Relaxed crystal structures

YbCu3Mn4O12 (Im-3), relaxed in r2SCAN:
{"group": "Im-3", "cell": {"a": 7.215}, "sites": [["Yb", "2a", 0, 0, 0], ["Cu", "6b", 0, 0.5, 0.5], ["Mn", "8c", 0.25, 0.25, 0.25], ["O", "24g", 0, 0.1786, 0.2988]]}

CaCu3Al4O12 (Im-3), relaxed in r2SCAN:
{"group": "Im-3", "cell": {"a": 7.109}, "sites": [["Ca", "2a", 0, 0, 0], ["Cu", "6b", 0, 0.5, 0.5], ["Al", "8c", 0.25, 0.25, 0.25], ["O", "24g", 0, 0.1763, 0.3088]]}

CaCu3Ni4O12 (Im-3), relaxed in r2SCAN:
{"group": "Im-3", "cell": {"a": 7.125}, "sites": [["Ca", "2a", 0, 0, 0], ["Cu", "6b", 0, 0.5, 0.5], ["Ni", "8c", 0.25, 0.25, 0.25], ["O", "24g", 0, 0.1753, 0.3094]]}

CaCu3Ni4O12 (Im-3), no spin, relaxed in r2SCAN:
{"group": "Im-3", "cell": {"a": 7.114}, "sites": [["Ca", "2a", 0, 0, 0], ["Cu", "6b", 0, 0.5, 0.5], ["Ni", "8c", 0.25, 0.25, 0.25], ["O", "24g", 0, 0.1763, 0.3082]]}

CaCu3Rh4O12 (Im-3), relaxed in r2SCAN:
{"group": "Im-3", "cell": {"a": 7.387}, "sites": [["Ca", "2a", 0, 0, 0], ["Cu", "6b", 0, 0.5, 0.5], ["Rh", "8c", 0.25, 0.25, 0.25], ["O", "24g", 0, 0.1672, 0.3108]]}

CaCu3Co4O12 (Immm), relaxed in r2SCAN:
{"group": "Immm", "cell": {"a": 6.779, "b": 9.568, "c": 5.806}, "sites": [["Ca", "2d", 0.5, 0, 0.5], ["Cu", "2a", 0, 0, 0], ["Cu", "2c", 0.5, 0.5, 0], ["Cu", "2b", 0, 0.5, 0.5], ["Co", "8k", 0.25, 0.25, 0.25], ["O", "8n", 0.1928, 0.1306, 0], ["O", "8n", 0.3008, 0.3694, 0], ["O", "8l", 0, 0.3325, 0.2734]]}
